Relaxed structures: Fr3LuF6

In Fr3LuF6, every Lu atom was replaced by Sc, Y or La. Each began in the structure of Fr3LuF6, and the atoms and the lattice relaxed within its symmetry.

Fr3LuF6 (I4/m), relaxed in BEEF-vdW (VASP):
{"group": "I4/m", "cell": {"a": 7.142, "c": 10.417}, "sites": [["F", "4e", 0, 0, 0.2906], ["F", "8h", 0.1379, 0.7281, 0.5], ["Fr", "2a", 0, 0, 0], ["Fr", "4d", 0, 0.5, 0.25], ["Lu", "2b", 0, 0, 0.5]]}

Fr3ScF6 (I4/m), relaxed in PBEsol (our DFT code):
{"group": "I4/m", "cell": {"a": 6.756, "c": 9.894}, "sites": [["F", "4e", 0, 0, 0.295], ["F", "8h", 0.1348, 0.7331, 0.5], ["Fr", "2a", 0, 0, 0], ["Fr", "4d", 0, 0.5, 0.25], ["Sc", "2b", 0, 0, 0.5]]}

Fr3ScF6 (I4/m), relaxed in BEEF-vdW (VASP):
{"group": "I4/m", "cell": {"a": 7.036, "c": 10.184}, "sites": [["F", "4e", 0, 0, 0.297], ["F", "8h", 0.1423, 0.7437, 0.5], ["Fr", "2a", 0, 0, 0], ["Fr", "4d", 0, 0.5, 0.25], ["Sc", "2b", 0, 0, 0.5]]}

Fr3YF6 (I4/m), relaxed in PBEsol (our DFT code):
{"group": "I4/m", "cell": {"a": 6.91, "c": 10.163}, "sites": [["F", "4e", 0, 0, 0.2863], ["F", "8h", 0.1312, 0.715, 0.5], ["Fr", "2a", 0, 0, 0], ["Fr", "4d", 0, 0.5, 0.25], ["Y", "2b", 0, 0, 0.5]]}

Fr3YF6 (I4/m), relaxed in BEEF-vdW (VASP):
{"group": "I4/m", "cell": {"a": 7.172, "c": 10.471}, "sites": [["F", "4e", 0, 0, 0.2887], ["F", "8h", 0.137, 0.7243, 0.5], ["Fr", "2a", 0, 0, 0], ["Fr", "4d", 0, 0.5, 0.25], ["Y", "2b", 0, 0, 0.5]]}

Fr3LaF6 (I4/m), relaxed in PBEsol (our DFT code):
{"group": "I4/m", "cell": {"a": 7.066, "c": 10.409}, "sites": [["F", "4e", 0, 0, 0.2779], ["F", "8h", 0.1308, 0.6997, 0.5], ["Fr", "2a", 0, 0, 0], ["Fr", "4d", 0, 0.5, 0.25], ["La", "2b", 0, 0, 0.5]]}

Fr3LaF6 (I4/m), relaxed in BEEF-vdW (VASP):
{"group": "I4/m", "cell": {"a": 7.317, "c": 10.73}, "sites": [["F", "4e", 0, 0, 0.2803], ["F", "8h", 0.1347, 0.7077, 0.5], ["Fr", "2a", 0, 0, 0], ["Fr", "4d", 0, 0.5, 0.25], ["La", "2b", 0, 0, 0.5]]}

Fr3ScF6 (I4/m), held on the lattice of Fr3LuF6, relaxed in r2SCAN (our DFT code):
{"group": "I4/m", "cell": {"a": 6.91, "c": 10.199}, "sites": [["F", "4e", 0, 0, 0.2994], ["F", "8h", 0.1356, 0.7388, 0.5], ["Fr", "2a", 0, 0, 0], ["Fr", "4d", 0, 0.5, 0.25], ["Sc", "2b", 0, 0, 0.5]]}

Fr3ScF6 (I4/m), held on the lattice of Fr3LuF6, relaxed in PBEsol (our DFT code):
{"group": "I4/m", "cell": {"a": 6.869, "c": 10.097}, "sites": [["F", "4e", 0, 0, 0.2979], ["F", "8h", 0.1342, 0.7366, 0.5], ["Fr", "2a", 0, 0, 0], ["Fr", "4d", 0, 0.5, 0.25], ["Sc", "2b", 0, 0, 0.5]]}

Fr3ScF6 (I4/m), held on the lattice of Fr3LuF6, relaxed in BEEF-vdW (VASP):
{"group": "I4/m", "cell": {"a": 7.137, "c": 10.428}, "sites": [["F", "4e", 0, 0, 0.3004], ["F", "8h", 0.1429, 0.7473, 0.5], ["Fr", "2a", 0, 0, 0], ["Fr", "4d", 0, 0.5, 0.25], ["Sc", "2b", 0, 0, 0.5]]}
